Relaxed point defects in Na3CaMg5Al3P8 (P1)

Each is one defect in a periodic cell, named by the atoms that it adds and removes. Nearby atoms may have rearranged, and its site needn't be the most stable one. Unless it was free, the lattice is the bulk crystal's, which may come from another functional.

P in place of one Ca atom (Al9Ca2Mg15Na9P25, charge -2, atomic moments summing to 0.4 μB), loosely relaxed in r2SCAN:
60
Lattice="-7.1532 0.0292 -7.0452 -0.0098 8.2938 -7.0447 7.1957 -8.2888 -7.0037" pbc="T T T"
Al -0.51 -0.991 -18.502
Mg 0.63 -3.157 -16.706
Al 0.683 1.096 -16.69
Al -2.949 3.172 -16.696
P -0.388 -0.95 -16.006
P 2.947 1.156 -15.958
P -0.603 3.021 -15.981
P -3.956 5.107 -15.859
P 3.886 -2.534 -14.433
Na 5.419 0.999 -14.069
Na 1.894 -5.212 -14.033
Ca -1.774 -3.13 -14.006
Na 1.747 -0.801 -13.989
Na -1.694 1.076 -14.008
P -6.625 5.321 -12.359
P 0.601 -2.981 -12.223
P -2.787 -1.08 -12.227
P -2.874 3.067 -12.242
P 0.655 -7.327 -12.086
P 4.156 -5.245 -12.133
P 4.443 -0.888 -12.089
P 0.595 1.006 -12.042
Mg -4.134 5.169 -11.752
Mg 3.143 -3.001 -11.742
Mg -4.126 0.969 -11.669
Mg 3.091 -7.375 -11.529
Mg -0.554 -5.161 -11.533
Al -0.534 -1.021 -11.462
Mg 3.054 1.063 -11.508
Mg -0.433 3.323 -11.435
Al -2.883 2.902 -9.817
Al 4.166 -5.205 -9.737
Mg 0.772 -3.138 -9.624
Mg -2.906 -1.032 -9.61
Mg 4.268 -0.957 -9.572
Al 0.646 1.101 -9.615
Mg -2.9 7.269 -9.55
P -4.113 4.794 -9.195
P 6.495 -5.265 -8.951
P -0.431 -0.956 -9.011
P -4.238 1.101 -9.02
P 3.201 -3.191 -8.94
P 2.952 1.17 -8.9
P -0.687 2.974 -8.901
Mg -0.825 5.23 -7.619
Na -5.239 -1.026 -7.18
Ca -1.672 -3.129 -7.064
Na 1.898 -1.04 -7.091
Na 1.862 3.101 -7.109
Na 1.885 -5.121 -7.005
Na -1.786 1.03 -7.013
P 0.631 -2.967 -5.432
P -2.745 -1.1 -5.171
P 4.183 -5.104 -5.073
P 0.574 0.947 -5.106
Mg -0.645 3.116 -4.635
Al -0.451 -1.149 -4.435
Mg 2.846 -3.065 -4.314
Al 0.613 1.082 -2.683
P -0.39 -0.946 -2.037

P in place of one Mg atom (Al9Ca3Mg14Na9P25, charge +1), relaxed in r2SCAN:
60
Lattice="-7.1532 0.0292 -7.0452 -0.0098 8.2938 -7.0447 7.1957 -8.2888 -7.0037" pbc="T T T"
Al -0.527 -1.085 -18.442
Al 0.583 1.103 -16.664
Al -3.015 3.114 -16.737
Mg 0.699 -3.138 -16.598
P -0.484 -0.944 -16.003
P 2.894 1.158 -15.971
P -0.684 3.062 -15.961
P -4.05 5.111 -15.948
Na 1.81 -5.155 -14.074
Na 1.837 -1.023 -14.095
Ca -1.761 -3.133 -13.997
Na 5.398 1.04 -14.036
Na -1.785 1.09 -14.029
Na 1.765 3.071 -13.987
P 0.609 -3.02 -12.286
P 4.32 -1.174 -12.162
P -2.787 -1.042 -12.249
P -3.014 3.167 -12.192
P -6.623 5.289 -12.242
P 0.531 -7.356 -12.064
P 0.566 0.952 -12.086
P 4.036 -4.901 -12.043
Mg -4.157 1.022 -11.614
Mg -4.172 5.284 -11.566
Mg 2.975 -7.221 -11.542
Mg -0.579 -5.169 -11.524
Al -0.54 -1.046 -11.477
Mg 2.996 0.963 -11.535
Mg -0.615 3.131 -11.549
P 3.033 -2.967 -11.443
Al -3.03 3.118 -9.737
Mg 0.752 -3.152 -9.603
Mg -2.961 -0.977 -9.629
Al 0.601 1.082 -9.648
Mg 0.659 5.148 -9.61
Mg -2.993 7.337 -9.643
Al 4.153 -5.189 -9.537
Mg 4.19 -1.005 -9.478
P -0.475 -0.975 -9.016
P -4.261 1.172 -8.98
P -0.527 7.337 -8.998
P 6.482 -5.277 -8.886
P 2.897 1.143 -8.934
P -0.709 3.03 -8.928
P -4.05 5.115 -8.923
P 3.153 -3.222 -8.703
Na -5.338 -0.993 -7.062
Na -1.771 1.007 -7.096
Ca -1.756 5.196 -7.097
Ca -1.766 -3.092 -7.03
Na 1.778 -0.993 -7.01
Na 1.801 3.112 -7.014
P 0.541 -2.986 -5.182
P -2.837 -0.954 -5.223
P 4.166 -5.211 -5.112
P 0.507 0.98 -5.048
Mg 2.994 -3.078 -4.507
Mg -0.661 3.153 -4.48
Al -0.594 -1.032 -4.435
Al 0.593 1.07 -2.617

P in place of one Mg atom (Al9Ca3Mg14Na9P25, charge +2, atomic moments summing to 0.5 μB), loosely relaxed in r2SCAN:
60
Lattice="-7.1532 0.0292 -7.0452 -0.0098 8.2938 -7.0447 7.1957 -8.2888 -7.0037" pbc="T T T"
P 0.479 0.905 -19.092
Al -0.548 -1.123 -18.412
Al 0.563 1.085 -16.651
Al -3.018 3.14 -16.742
Mg 0.713 -3.153 -16.605
P -0.482 -0.969 -15.969
P 2.878 1.147 -15.962
P -4.049 5.124 -15.959
P -0.705 3.043 -15.946
Na 1.825 -5.188 -14.099
Na 1.857 -1.016 -14.088
Ca -1.727 -3.113 -14.04
Na 5.399 1.035 -14.037
Na -1.773 1.106 -14.001
Na 1.746 3.053 -13.989
Ca -1.814 5.203 -14.046
P -2.745 -1.06 -12.271
P 0.742 -3.014 -12.172
P -3.019 3.171 -12.19
P -6.632 5.283 -12.238
P 4.266 -1.228 -12.103
P 0.573 0.974 -12.088
P 4.021 -4.935 -12.044
Mg -4.146 1.018 -11.62
Mg -0.619 3.151 -11.553
Mg -4.179 5.284 -11.557
Mg 2.935 -7.264 -11.542
Mg -0.561 -5.183 -11.506
Mg 2.994 0.988 -11.537
P 3.051 -3.031 -11.383
Al -0.51 -1.011 -11.446
Al -3.032 3.118 -9.738
Al 4.182 -5.274 -9.569
Mg -2.961 -0.974 -9.629
Al 0.598 1.113 -9.648
Mg 0.666 5.154 -9.624
Mg -2.992 7.327 -9.641
Mg 0.63 -3.147 -9.525
Mg 4.22 -0.893 -9.456
P 3.141 -3.191 -9.015
P -0.486 -0.94 -8.998
P -4.258 1.165 -8.986
P -0.529 7.335 -9
P 6.48 -5.28 -8.879
P 2.89 1.186 -8.934
P -0.71 3.047 -8.931
P -4.054 5.111 -8.906
Na -5.346 -1.007 -7.072
Na -1.78 1.008 -7.101
Ca -1.735 5.193 -7.125
Na 1.755 -0.941 -7.013
Na 1.792 3.136 -7.005
P 0.558 -2.977 -5.213
P -2.842 -0.956 -5.217
P 4.193 -5.189 -5.145
P 0.512 0.979 -5.05
Mg 3.004 -3.067 -4.509
Mg -0.647 3.147 -4.487
Al -0.593 -1.03 -4.443
Al 0.601 1.058 -2.622

Na in place of one P atom (Al9Ca3Mg15Na10P23, charge +2), relaxed in r2SCAN:
60
Lattice="-7.1532 0.0292 -7.0452 -0.0098 8.2938 -7.0447 7.1957 -8.2888 -7.0037" pbc="T T T"
Al -0.56 -1.076 -18.303
Al -3.014 3.09 -16.705
Al 0.539 1.075 -16.647
Mg 0.713 -3.15 -16.537
P 2.826 1.172 -16.074
P -0.486 -0.949 -15.921
P -0.686 3.022 -15.938
P -4.027 5.082 -15.943
Na -5.043 6.905 -14.16
Na 4.697 1.203 -14.142
Na 2.024 -4.863 -14.045
Ca -1.764 -3.113 -13.974
Na 1.807 -0.989 -14.022
Na -1.793 1.078 -13.96
Na 1.742 3.131 -14.009
Ca -1.769 5.177 -14.026
Na 0.239 -7.479 -13.692
P 0.61 -3.003 -12.191
P -2.799 -1.034 -12.203
P 4.448 -0.947 -12.196
P -6.578 5.371 -12.171
P 4.177 -5.124 -12.129
P -3.01 3.145 -12.115
P 0.564 0.945 -12.038
Mg 3.026 -7.263 -11.565
Mg -4.143 1.006 -11.566
Mg 3.059 -2.978 -11.477
Mg 2.986 1 -11.469
Mg -0.608 3.121 -11.491
Mg -4.136 5.251 -11.47
Mg -0.565 -5.116 -11.439
Al -0.564 -1.046 -11.418
Al 4.142 -5.155 -9.693
Al -3.012 3.109 -9.655
Mg -2.954 -0.965 -9.588
Al 0.593 1.082 -9.592
Mg 0.656 5.133 -9.584
Mg -2.978 7.338 -9.621
Mg 0.703 -3.123 -9.544
Mg 4.187 -0.955 -9.492
P -0.504 7.353 -8.952
P -0.496 -0.96 -8.949
P -4.306 1.173 -8.87
P 2.894 1.152 -8.883
P -0.696 3.038 -8.869
P -4.024 5.144 -8.872
P 6.474 -5.314 -8.827
P 3.139 -3.186 -8.842
Na 1.827 -1.022 -6.997
Na -1.771 1.059 -6.997
Na 1.833 3.093 -6.978
Ca -1.744 5.227 -7.018
P 0.553 -2.996 -5.151
P -2.826 -1.017 -5.189
P 4.202 -5.193 -5.077
P 0.558 0.962 -5.051
Mg 3.004 -3.064 -4.472
Mg -0.61 3.126 -4.494
Al -0.564 -1.031 -4.426
Al 0.606 1.074 -2.657

Na in place of one P atom (Al9Ca3Mg15Na10P23, charge +4), relaxed in r2SCAN:
60
Lattice="-7.1532 0.0292 -7.0452 -0.0098 8.2938 -7.0447 7.1957 -8.2888 -7.0037" pbc="T T T"
Al -0.761 -1.45 -18.245
Al -3.086 3.078 -16.692
Mg 0.774 -3.223 -16.498
P 2.806 1.184 -16.253
Al 0.521 1.112 -16.165
P -0.492 -0.97 -15.962
P -4.027 5.08 -15.954
P -0.71 3.047 -15.944
Na 4.599 1.271 -14.222
Na -4.998 6.907 -14.204
Na 2.049 -4.889 -14.053
Ca -1.769 -3.103 -13.991
Na 1.879 -1.085 -14.019
Ca -1.765 5.172 -14.036
Na -1.915 1.111 -13.901
Na 0.099 -7.612 -13.765
P 4.235 -5.033 -12.173
P 0.64 -2.971 -12.208
P -2.8 -1.033 -12.224
P 4.471 -0.906 -12.245
P -6.551 5.343 -12.194
P 0.57 0.951 -12.122
P -3.026 3.127 -12.119
Mg -4.156 0.993 -11.56
Mg 3.07 -2.941 -11.488
Al -0.568 -1.018 -11.451
Mg 2.96 1.004 -11.47
Mg -0.615 3.119 -11.522
Mg -4.113 5.229 -11.465
Mg -0.709 -4.832 -11.368
Al 4.166 -5.082 -9.731
Al -3.009 3.079 -9.659
Mg -2.949 -0.971 -9.6
Al 0.568 1.087 -9.64
Mg 0.669 5.104 -9.615
Mg -2.962 7.291 -9.645
Mg 0.751 -3.06 -9.527
Mg 4.142 -0.893 -9.423
P -0.494 -0.948 -8.985
P -0.503 7.321 -8.987
P 3.163 -3.15 -8.856
P 2.85 1.162 -8.891
P -0.695 3.024 -8.903
P -4.005 5.129 -8.873
P 6.46 -5.33 -8.838
P -4.323 1.154 -8.84
Na -1.671 1.02 -7.076
Ca -1.701 5.204 -7.102
Na 1.792 -0.991 -6.981
Na 1.81 3.069 -6.985
Na 1.801 -5.03 -6.915
P 0.568 -3.015 -5.18
P -2.778 -1.079 -5.228
P 4.177 -5.194 -5.091
P 0.561 0.942 -5.06
Mg -3.779 1.047 -4.652
Mg 3.001 -3.041 -4.478
Mg -0.575 3.092 -4.512
Al -0.529 -1.061 -4.444
Al 0.604 1.049 -2.669

Na in place of one P atom (Al9Ca3Mg15Na10P23, charge -2), loosely relaxed in r2SCAN:
60
Lattice="-7.1532 0.0292 -7.0452 -0.0098 8.2938 -7.0447 7.1957 -8.2888 -7.0037" pbc="T T T"
P 0.853 0.941 -18.703
Al -0.472 -0.996 -18.229
Al -3.074 3.209 -16.704
Mg 0.578 -3.237 -16.549
Al 1.953 1.109 -16.416
P -4.22 5.171 -15.982
P -0.624 -1.16 -15.882
P -0.886 3.218 -15.884
Na 3.943 1.397 -14.459
Na -1.636 1.027 -14.192
Na 1.463 3.216 -14.171
Ca -1.889 5.159 -14.152
Ca -1.835 -3.156 -14.115
Na 1.615 -1.046 -14.144
Na -5.271 7.184 -14.078
Na 1.826 -5.112 -14.018
P 4.159 -4.993 -12.38
P -2.865 -1.031 -12.278
P 0.507 -3.013 -12.219
P 4.457 -0.898 -12.244
P -3.088 3.129 -12.203
P -6.665 5.311 -12.197
P 0.53 0.951 -12.086
Mg -4.229 0.996 -11.666
Mg 2.982 -2.906 -11.586
Mg -0.691 3.103 -11.592
Al -0.621 -1.046 -11.497
Mg 2.975 1.026 -11.516
Mg -4.237 5.25 -11.537
Mg -0.547 -5.283 -11.325
Al 3.799 -5.238 -9.885
Mg -3.053 -0.965 -9.659
Al 0.541 1.107 -9.669
Al -3.115 3.09 -9.743
Mg 0.544 5.149 -9.672
Mg -3.211 7.401 -9.693
Mg 0.56 -3.122 -9.605
Mg 4.175 -0.965 -9.55
P -0.644 7.309 -9.084
P 3.005 -3.129 -8.963
P -0.585 -0.904 -9.024
P -4.38 1.144 -9.01
P -0.781 3.046 -8.977
P 6.306 -5.409 -8.906
P 2.826 1.201 -8.935
P -4.114 5.064 -8.941
Na 1.768 -1.046 -7.116
Na -1.796 1.064 -7.146
Ca -1.809 5.281 -7.075
Na 1.708 3.157 -7.022
Na 6.459 -7.535 -6.778
P -2.818 -1.113 -5.378
P 0.504 -3.027 -5.234
P 4.173 -5.171 -5.11
P 0.456 0.939 -5.116
Mg -3.865 1.037 -4.759
Mg 2.942 -3.078 -4.536
Al -0.654 -1.084 -4.516
Mg -0.739 3.131 -4.52
Al 0.48 1.044 -2.699

Na in place of one P atom (Al9Ca3Mg15Na10P23, charge -4), loosely relaxed in r2SCAN:
60
Lattice="-7.1532 0.0292 -7.0452 -0.0098 8.2938 -7.0447 7.1957 -8.2888 -7.0037" pbc="T T T"
Al -0.511 -0.971 -18.432
Mg 0.713 -3.163 -16.733
Al -3.053 3.262 -16.617
Al 1.49 0.879 -16.51
P -0.503 -1.048 -16.001
P -4.193 5.246 -15.958
P -0.86 3.231 -15.812
Na 1.782 -5.19 -14.175
Ca -1.789 -3.341 -14.164
Na 1.647 -1.604 -14.167
Na -1.592 1.017 -14.174
Na 2.977 0.795 -13.954
P -2.769 -1.051 -12.309
P -6.65 5.336 -12.306
P -3.02 3.2 -12.246
P 0.691 -7.367 -12.102
P 0.544 -3.103 -12.136
P 4.334 -1.025 -12.121
P 0.638 0.923 -12.071
Mg 3.196 -6.964 -11.673
Mg -4.147 1.029 -11.729
Mg -0.612 3.121 -11.628
Mg -4.169 5.391 -11.621
Al -0.533 -1.091 -11.489
Mg 3.114 -3.293 -11.43
Mg -0.528 -5.343 -11.279
Mg 3.065 0.994 -11.267
Al -3.043 3.154 -9.781
Mg -2.976 -0.939 -9.69
Mg 0.571 5.241 -9.687
Mg -3.191 7.678 -9.653
Mg 0.651 -3.142 -9.555
Al 0.594 1.128 -9.633
Mg 4.197 -1.09 -9.485
Al 3.606 -5.863 -9.104
P -4.237 1.164 -9.115
P -4.002 5.176 -9.079
P 6.63 -5.247 -8.976
P -0.519 -0.901 -9.022
P -0.695 3.084 -9.045
P 3.064 -3.238 -8.841
P 2.861 1.208 -8.799
Na -1.795 1.109 -7.16
Na 1.542 -4.967 -7.069
Ca -1.851 -3.024 -7.078
Na 1.816 -1.056 -7.089
Na -5.353 -0.899 -7.076
Ca -1.807 5.389 -7.134
Na 5.829 -7.189 -7.016
Na 1.668 3.211 -6.983
P -2.983 3.274 -5.811
P -2.819 -0.926 -5.381
P 0.534 -2.958 -5.234
P 0.52 1.004 -5.146
P 4.162 -5.208 -4.991
Mg 2.987 -3.065 -4.522
Al -0.645 -0.976 -4.524
Mg -0.899 3.165 -4.512
Al 0.612 1.15 -2.726
P -0.57 -0.878 -2.083

Na in place of one P atom (Al9Ca3Mg15Na10P23, charge +3, atomic moments summing to 0.3 μB), relaxed in r2SCAN:
60
Lattice="-7.1532 0.0292 -7.0452 -0.0098 8.2938 -7.0447 7.1957 -8.2888 -7.0037" pbc="T T T"
Al -0.673 -1.289 -18.282
Al -3.041 3.091 -16.709
Mg 0.748 -3.193 -16.523
Al 0.536 1.104 -16.419
P 2.832 1.179 -16.145
P -0.486 -0.956 -15.96
P -0.693 3.039 -15.954
P -4.023 5.084 -15.954
Na 4.661 1.25 -14.174
Na -5.023 6.914 -14.193
Na 2.031 -4.896 -14.06
Ca -1.77 -3.116 -13.978
Na 1.844 -1.027 -14.023
Ca -1.769 5.187 -14.032
Na -1.842 1.103 -13.936
Na 0.159 -7.573 -13.699
P 4.204 -5.089 -12.155
P 0.621 -2.985 -12.209
P -2.796 -1.03 -12.225
P 4.45 -0.932 -12.229
P -6.563 5.346 -12.191
P 0.568 0.951 -12.077
P -3.014 3.141 -12.128
Mg 3.174 -7.251 -11.609
Mg -4.145 1.003 -11.572
Mg 3.059 -2.97 -11.492
Mg 2.974 1.01 -11.474
Mg -0.61 3.122 -11.509
Mg -4.12 5.243 -11.473
Mg -0.599 -5.021 -11.434
Al -0.565 -1.031 -11.438
Al 4.159 -5.117 -9.718
Al -3.007 3.095 -9.666
Mg 0.722 -3.09 -9.551
Mg -2.948 -0.967 -9.604
Al 0.585 1.084 -9.619
Mg 0.664 5.119 -9.602
Mg -2.965 7.315 -9.634
Mg 4.155 -0.925 -9.465
P -0.494 -0.953 -8.968
P -0.5 7.338 -8.969
P 3.148 -3.17 -8.856
P -4.304 1.163 -8.87
P 2.88 1.163 -8.891
P -0.694 3.029 -8.888
P -4.015 5.135 -8.878
P 6.469 -5.321 -8.839
Ca -1.728 5.203 -7.068
Na 1.81 -1.009 -6.992
Na -1.733 1.036 -7.03
Na 1.824 3.078 -6.99
Na 1.776 -5.096 -6.94
P 0.56 -3.003 -5.169
P -2.808 -1.039 -5.207
P 4.198 -5.189 -5.086
P 0.564 0.95 -5.059
Mg 3.005 -3.048 -4.481
Mg -0.595 3.099 -4.507
Al -0.548 -1.043 -4.437
Al 0.612 1.061 -2.663

Na in place of one P atom (Al9Ca3Mg15Na10P23, charge -1, atomic moments summing to 0.3 μB), loosely relaxed in r2SCAN:
60
Lattice="-7.1532 0.0292 -7.0452 -0.0098 8.2938 -7.0447 7.1957 -8.2888 -7.0037" pbc="T T T"
P 0.824 0.932 -18.735
Al -0.497 -1.013 -18.25
Al -3.051 3.181 -16.693
Mg 0.558 -3.229 -16.565
Al 1.866 1.054 -16.496
P -4.183 5.156 -15.972
P -0.611 -1.125 -15.892
P -0.836 3.196 -15.872
Na 3.912 1.4 -14.467
Na -1.689 1.029 -14.159
Ca -1.829 -3.145 -14.104
Na 1.62 -1.083 -14.124
Na 1.478 3.273 -14.116
Ca -1.87 5.174 -14.12
Na -5.28 7.169 -14.088
Na 1.807 -5.083 -14.04
P 4.168 -4.985 -12.384
P -2.864 -1.032 -12.275
P 4.443 -0.905 -12.253
P 0.506 -3.014 -12.219
P -3.078 3.134 -12.198
P -6.672 5.313 -12.212
P 0.539 0.956 -12.099
Mg -4.219 0.999 -11.66
Mg 2.971 -2.902 -11.592
Mg -0.683 3.108 -11.58
Al -0.62 -1.04 -11.501
Mg 2.98 1.02 -11.502
Mg -4.257 5.227 -11.536
Mg -0.545 -5.263 -11.336
Al 3.836 -5.204 -9.923
Mg -3.044 -0.963 -9.657
Al 0.552 1.111 -9.671
Al -3.105 3.088 -9.738
Mg 0.563 5.147 -9.656
Mg -3.21 7.337 -9.678
Mg 0.563 -3.111 -9.604
Mg 4.173 -0.976 -9.541
P -0.648 7.319 -9.073
P 3.008 -3.16 -8.951
P -0.575 -0.9 -9.026
P -4.377 1.147 -8.993
P -0.772 3.047 -8.969
P 6.286 -5.408 -8.926
P 2.836 1.186 -8.931
P -4.138 5.053 -8.934
Na 1.772 -1.032 -7.098
Na -1.765 1.048 -7.148
Ca -1.809 5.282 -7.083
Na 1.732 3.14 -7.029
Na 6.426 -7.528 -6.791
P -2.844 -1.085 -5.285
P 0.508 -3.012 -5.216
P 4.179 -5.182 -5.114
P 0.468 0.94 -5.117
Mg -3.92 1.087 -4.866
Mg 2.957 -3.081 -4.524
Al -0.64 -1.068 -4.496
Mg -0.717 3.126 -4.546
Al 0.49 1.053 -2.701

Na in place of one P atom (Al9Ca3Mg15Na10P23, charge -3, atomic moments summing to 0.3 μB), loosely relaxed in r2SCAN:
60
Lattice="-7.1532 0.0292 -7.0452 -0.0098 8.2938 -7.0447 7.1957 -8.2888 -7.0037" pbc="T T T"
Al -0.487 -0.99 -18.364
Mg 0.652 -3.198 -16.686
Al -3.057 3.243 -16.646
Al 1.582 0.914 -16.454
P -0.52 -1.073 -15.962
P -4.2 5.219 -15.975
P -0.863 3.236 -15.837
Na 1.785 -5.158 -14.153
Na -1.606 1.035 -14.174
Ca -1.772 -3.241 -14.13
Na 1.651 -1.47 -14.146
Na 3.146 0.938 -14.047
P -2.791 -1.04 -12.304
P -6.657 5.32 -12.276
P 0.55 -3.077 -12.159
P 4.382 -0.987 -12.161
P -3.035 3.171 -12.238
P 0.634 0.93 -12.104
P 0.784 -7.357 -11.892
Mg 3.296 -7.024 -11.689
Mg -4.18 1.019 -11.711
Mg -0.625 3.114 -11.629
Mg -4.196 5.331 -11.604
Mg 3.104 -3.217 -11.488
Al -0.547 -1.07 -11.501
Mg -0.531 -5.304 -11.287
Mg 3.048 0.996 -11.315
Al -3.064 3.125 -9.772
Mg -3 -0.946 -9.685
Al 0.585 1.125 -9.659
Mg 0.563 5.218 -9.69
Mg -3.211 7.546 -9.687
Mg 0.63 -3.123 -9.573
Mg 4.206 -1.053 -9.503
Al 3.733 -5.628 -9.271
P -4.297 1.155 -9.089
P -0.616 7.387 -9.101
P 6.474 -5.305 -8.958
P -0.533 -0.894 -9.035
P -0.716 3.07 -9.043
P -4.06 5.124 -9.044
P 3.068 -3.218 -8.879
P 2.857 1.199 -8.837
Na -1.794 1.097 -7.167
Na 1.509 -4.966 -7.103
Ca -1.868 -3.054 -7.083
Na 1.798 -1.036 -7.096
Ca -1.8 5.345 -7.138
Na -5.332 -0.93 -7.042
Na 1.676 3.194 -7.001
Na 5.987 -7.256 -6.874
P -2.991 3.269 -5.773
P -2.829 -0.979 -5.37
P 0.526 -2.968 -5.241
P 0.491 0.989 -5.137
P 4.174 -5.208 -5.047
Mg 2.979 -3.072 -4.536
Al -0.652 -1.005 -4.523
Mg -0.881 3.154 -4.537
Al 0.553 1.113 -2.721

Na in place of one Al atom (Al8Ca3Mg15Na10P24, charge -1, atomic moments summing to 0.5 μB), relaxed in r2SCAN:
60
Lattice="-7.1532 0.0292 -7.0452 -0.0098 8.2938 -7.0447 7.1957 -8.2888 -7.0037" pbc="T T T"
Al -0.528 -1.017 -18.378
Al -3.067 3.206 -16.708
Mg 0.682 -3.171 -16.589
Na 0.601 1.112 -16.39
P -0.613 -1.172 -15.928
P 3.215 1.155 -15.924
P -0.873 3.259 -15.873
P -4.154 5.185 -15.947
Ca -1.762 -3.129 -14.064
Na 1.82 -1.039 -14.093
Na -1.802 1.061 -14.106
Na 1.832 3.1 -14.071
Na 1.826 -5.214 -13.999
Na 5.467 1.02 -14.006
P -2.807 -1.023 -12.254
P 0.61 -7.363 -12.15
P 4.205 -5.141 -12.151
P 0.553 -3.018 -12.195
P 4.37 -1.045 -12.195
P -3.03 3.168 -12.189
P -6.61 5.308 -12.226
P 0.566 0.95 -12.104
Mg -4.139 1.019 -11.623
Mg 3.029 0.998 -11.572
Mg -0.622 3.119 -11.599
Mg 3.044 -7.277 -11.516
Mg 2.987 -3.056 -11.505
Al -0.564 -1.044 -11.479
Mg -4.186 5.275 -11.543
Mg -0.586 -5.224 -11.427
Al 4.229 -5.177 -9.689
Al 0.593 1.109 -9.665
Al -3.031 3.128 -9.735
Mg 0.604 -3.126 -9.563
Mg -2.979 -0.955 -9.631
Mg 4.156 -1.03 -9.558
Mg 0.611 5.142 -9.637
Mg -2.925 7.292 -9.63
P -0.512 -0.899 -8.998
P -4.25 1.181 -8.992
P -0.721 3.048 -8.954
P -0.487 7.322 -9.016
P 6.544 -5.31 -8.896
P 3.06 -3.242 -8.879
P 2.872 1.174 -8.949
P -4.048 5.109 -8.902
Na 1.807 -1.016 -7.055
Ca -1.831 -3.059 -7.041
Na -5.359 -0.984 -7.049
Na -1.816 1.082 -7.02
Na 1.78 3.148 -7.023
Ca -1.777 5.193 -6.989
P 0.543 -3.005 -5.22
P -2.811 -1.023 -5.211
P 4.154 -5.152 -5.099
P 0.56 0.934 -5.071
Mg 2.975 -3.04 -4.506
Al -0.569 -1.053 -4.455
Mg -0.584 3.11 -4.513
Al 0.611 1.054 -2.631

Ca in place of one P atom (Al9Ca4Mg15Na9P23, charge +1), relaxed in r2SCAN:
60
Lattice="-7.1532 0.0292 -7.0452 -0.0098 8.2938 -7.0447 7.1957 -8.2888 -7.0037" pbc="T T T"
Ca -0.22 0.49 -20.47
Al -0.606 -1.104 -18.054
Al 0.413 0.912 -16.763
Al -2.921 3.093 -16.703
Mg 0.701 -3.181 -16.464
P 2.728 1.141 -16.232
P -0.64 2.983 -15.983
P -3.991 5.083 -15.956
P -0.568 -1.089 -15.682
Na 4.327 1.408 -14.2
Na 1.641 3.142 -14.082
Na 1.985 -4.987 -14.045
Na 1.83 -0.989 -14.036
Na -1.737 1.093 -13.969
Ca -1.737 5.191 -14.042
Ca -1.731 -3.172 -13.949
P 4.257 -5.087 -12.182
P 0.659 -2.917 -12.192
P -2.768 -1.032 -12.227
P 4.49 -0.928 -12.212
P -6.581 5.465 -12.155
P -2.991 3.176 -12.145
P 0.618 1.003 -12.04
Mg 2.77 -7.135 -11.807
Mg -0.289 -5.186 -11.553
Mg -4.105 1.012 -11.592
Mg 3.096 -2.966 -11.518
Al -0.517 -1.005 -11.451
Mg -0.591 3.149 -11.5
Mg -4.135 5.289 -11.487
Mg 3.045 1.009 -11.428
Al 4.116 -5.208 -9.796
Al -3.001 3.123 -9.685
Mg -3.01 7.392 -9.685
Mg 0.71 -3.127 -9.595
Mg -2.909 -0.966 -9.634
Al 0.623 1.103 -9.597
Mg 0.692 5.139 -9.59
Mg 4.159 -1.007 -9.375
P -0.466 -0.943 -8.962
P -0.501 7.335 -8.978
P 3.133 -3.253 -8.861
P -4.243 1.162 -8.94
P 2.922 1.162 -8.866
P -0.677 3.049 -8.886
P -4.018 5.142 -8.887
P 6.442 -5.381 -8.83
Na -4.897 -1.291 -7.16
Na 1.825 -1.02 -6.989
Na -1.777 1.086 -6.991
Na 1.844 3.109 -6.978
Ca -1.749 5.198 -7.02
P 0.589 -2.983 -5.157
P -2.813 -0.976 -5.212
P 4.327 -5.206 -5.036
P 0.588 0.971 -5.048
Mg 3.055 -3.088 -4.488
Al -0.565 -1.018 -4.457
Mg -0.566 3.158 -4.5
Al 0.638 1.067 -2.644

Ca in place of one P atom (Al9Ca4Mg15Na9P23, charge +3), relaxed in r2SCAN:
60
Lattice="-7.1532 0.0292 -7.0452 -0.0098 8.2938 -7.0447 7.1957 -8.2888 -7.0037" pbc="T T T"
Al -0.68 -1.084 -18.497
Al -3.166 3.108 -16.795
Al 0.201 1.09 -16.678
Mg 0.578 -3.126 -16.647
P -0.661 -0.974 -16.034
P -0.851 3.077 -15.98
P -4.17 5.109 -16.028
Na -5.56 6.832 -14.188
Na 1.582 -4.824 -14.059
Na 1.659 -1.035 -14.083
Na -1.951 1.096 -14.063
Na 1.656 3.13 -14.107
Ca -1.929 5.24 -14.076
Ca -1.883 -3.04 -14.043
Ca 5.417 1.04 -13.976
P -2.928 -1.019 -12.316
P 4.252 -1.035 -12.306
P 0.448 -2.952 -12.233
P 0.432 0.974 -12.176
P -3.129 3.205 -12.248
P -6.764 5.255 -12.224
P 4.006 -5.201 -12.063
P 0.508 -7.331 -12.009
Mg -4.23 1.037 -11.717
Mg 2.855 0.992 -11.611
Mg -0.729 3.142 -11.63
Mg -4.312 5.263 -11.554
Mg -0.693 -5.081 -11.524
Mg 2.866 -3.021 -11.539
Al -0.704 -0.998 -11.519
Mg 2.875 -7.237 -10.864
Al -3.113 3.133 -9.802
Al 4.17 -4.983 -9.7
Mg -3.089 -0.971 -9.702
Al 0.476 1.102 -9.738
Mg 0.536 5.118 -9.69
Mg 0.535 -3.093 -9.612
Mg 4.032 -0.955 -9.6
Mg -2.972 7.108 -9.596
P -4.357 1.197 -9.131
P -0.626 -0.923 -9.045
P 2.759 1.162 -9.007
P -0.821 3.048 -8.989
P -0.583 7.36 -8.966
P 6.403 -5.274 -8.867
P 2.973 -3.166 -8.879
P -4.187 5.079 -8.891
Na 1.704 -1.003 -7.071
Na -1.504 1 -7.097
Na 1.707 3.108 -7.076
Ca -1.909 5.068 -7.03
Na -4.295 1.005 -6.563
P 4.072 -5.199 -5.22
P 0.417 -2.969 -5.238
P -2.991 -0.932 -5.079
P 0.456 0.941 -5.083
Mg 2.874 -3.055 -4.581
Al -0.68 -1.023 -4.458
Mg -0.735 3.057 -4.541
Al 0.523 1.072 -2.687
